Relaxed surfaces of SbSc3Te2 (R-3m)

Miller indices refer to the conventional cell with roughly a = 4.1 Å, c = 30.7 Å. A slab's termination, or an adsorbate's site, needn't be the most stable one. Unless it was free, the lattice is the bulk crystal's, which may come from another functional.

A (0001) slab (SbSc3Te2), relaxed in RPBE with the first 3 atoms held:
6
Lattice="4.2156 0 0 -2.1078 3.6508 0 0 0 23.4257" pbc="T T F"
Te 0 0 6.232
Sc 0 2.434 7.739
Te 2.108 1.217 9.679
Sc 0 2.434 11.467
Sb 0 0 13.139
Sc 2.108 1.217 14.66

A (0001) slab with OH added as an adsorbate (HOSb3Sc9Te6), relaxed in RPBE with the first 9 atoms held:
20
Lattice="0 7.3017 0 -6.3235 3.6508 0 0 0 23.4257" pbc="T T F"
Te 0 0 6.232
Te -2.108 3.651 6.232
Te -4.216 7.302 6.232
Sc -4.216 2.434 7.739
Sc 0 2.434 7.739
Sc -2.108 6.085 7.739
Te -2.108 1.217 9.679
Te -4.216 4.868 9.679
Te 0 4.868 9.679
Sc 0 2.431 11.436
Sc -2.108 6.082 11.436
Sc -4.215 9.732 11.56
Sb -1.939 3.743 13.155
Sb -4.215 7.111 13.15
Sb -0.168 7.395 13.155
Sc -4.215 4.433 14.65
Sc -5.95 8.732 14.659
Sc -2.48 8.731 14.661
O -4.214 9.729 15.756
H -4.217 2.434 16.731
